Relaxed structures from a DFT study of a free-standing (111) film of 5 cation layers cut from polar orthorhombic (Pca21) ZrO2; polar axis c, with 1 H2O taken up on each face per 46 Å² cell

They can include metastable forms, forms that only their symmetry keeps from distorting, and reference structures, such as a clean host or a free molecule. Many lattices were held, and may come from another functional. Learned potentials proposed many of the starting structures, and made any amorphous part.

A film (4 H, 42 O and 20 Zr atoms), relaxed in r2SCAN+rVV10:
66
Lattice="7.1749 0 0 3.5716 6.3778 0 0 0 31" pbc="T T F"
H 7.07 5.235 7.002
O 6.474 4.891 7.672
H 5.223 5.83 8.015
O 4.535 6.333 8.544
O 3.474 2.376 8.834
O 8.847 5.846 8.795
O 6.948 2.438 9.217
Zr 5.151 1.399 9.576
Zr 1.742 1.613 9.608
Zr 7.17 4.591 9.566
Zr 3.351 4.921 9.815
O 3.304 0.212 10.308
O 8.935 3.691 10.29
O 5.223 4.298 10.285
O 6.65 0.262 10.768
O 4.729 1.981 11.523
O 1.597 1.527 11.652
O 7.194 4.572 11.922
O 3.393 4.506 12.189
Zr 3.472 0.441 12.428
Zr 5.381 3.704 12.471
Zr 8.836 3.421 12.614
Zr 7.172 0.317 12.758
O 6.959 2.315 13.274
O 5.385 5.804 13.256
O 8.78 6.373 13.35
O 2.992 2.108 13.654
O 5.13 3.567 14.549
O 8.368 4.03 14.525
O 7.198 0.219 14.926
O 3.382 0.128 15.449
Zr 7.038 2.505 15.44
Zr 3.56 2.31 15.649
Zr 5.24 5.423 15.59
Zr 8.923 5.742 15.558
O 5.392 1.487 16.201
O 1.589 2.037 16.323
O 3.358 4.309 16.263
O 6.56 4.11 16.649
O 4.742 6.014 17.509
O 8.743 5.6 17.595
O 3.59 2.236 17.877
O 6.966 2.124 18.427
Zr 3.44 4.496 18.42
Zr 1.767 1.347 18.458
Zr 5.217 1.12 18.668
Zr 7.102 4.324 18.675
O 8.952 3.482 19.223
O 6.938 6.315 19.238
O 5.159 4.01 19.313
O 10.13 6.114 19.669
O 1.6 1.202 20.483
O 4.693 1.682 20.556
O 7.174 4.293 20.917
Zr 3.424 0.097 21.444
Zr 8.752 2.986 21.424
O 3.277 4.082 21.486
Zr 5.31 3.436 21.635
Zr 10.572 6.36 21.638
O 5.247 5.538 22.124
O 6.982 2.027 22.161
O 8.714 6.057 22.363
O 2.721 1.68 22.716
H 3.446 2.131 23.236
O 4.817 2.957 23.539
H 5.454 2.402 23.998

A film (4 H, 42 O and 20 Zr atoms), relaxed in r2SCAN+rVV10:
66
Lattice="7.1749 0 0 3.5716 6.3778 0 0 0 31.1" pbc="T T F"
H 7.256 5.144 7.014
O 6.587 4.801 7.612
H 5.201 5.742 7.89
O 4.546 6.133 8.513
O 8.77 5.875 8.944
O 3.335 2.283 8.975
O 6.866 2.341 9.121
Zr 5.087 1.418 9.618
Zr 7.015 4.551 9.565
Zr 1.534 1.489 9.722
Zr 3.289 4.77 9.791
O 5.121 3.961 10.245
O 8.736 3.671 10.262
O 3.108 0.092 10.466
O 7.007 0.217 10.656
O 5.01 1.643 11.643
O 1.564 1.643 11.792
O 3.286 4.406 11.987
O 6.942 4.411 12.056
Zr 3.304 0.339 12.555
Zr 5.118 3.546 12.565
Zr 8.697 3.524 12.62
Zr 6.928 0.367 12.681
O 5.095 5.835 13.184
O 8.697 5.905 13.212
O 3.345 2.245 13.491
O 6.855 2.254 13.48
O 5.11 3.729 14.659
O 8.687 3.719 14.668
O 3.314 0.083 14.96
O 6.922 0.108 14.98
Zr 3.317 2.446 15.541
Zr 8.685 5.616 15.53
Zr 6.911 2.429 15.574
Zr 5.105 5.597 15.559
O 1.535 1.582 16.141
O 5.103 1.557 16.122
O 3.311 4.314 16.442
O 6.908 4.325 16.436
O 5.075 5.799 17.611
O 8.741 5.789 17.623
O 6.898 2.138 17.889
O 3.325 2.208 17.918
Zr 5.096 1.299 18.424
Zr 1.544 1.325 18.545
Zr 3.299 4.497 18.536
Zr 6.895 4.519 18.484
O 8.652 3.633 19.048
O 5.132 3.637 19.116
O 3.285 0.022 19.311
O 7.011 0.022 19.46
O 5.015 1.45 20.448
O 1.739 1.573 20.635
O 6.857 4.372 20.84
O 3.297 4.082 20.859
Zr 5.129 3.275 21.314
Zr 3.315 0.176 21.381
Zr 6.936 0.247 21.485
Zr 8.578 3.491 21.536
O 8.727 5.702 21.982
O 5.085 5.759 22.128
O 6.823 2.168 22.159
O 3.873 1.91 22.59
H 3.216 2.3 23.213
O 1.831 3.24 23.49
H 8.336 2.896 24.086
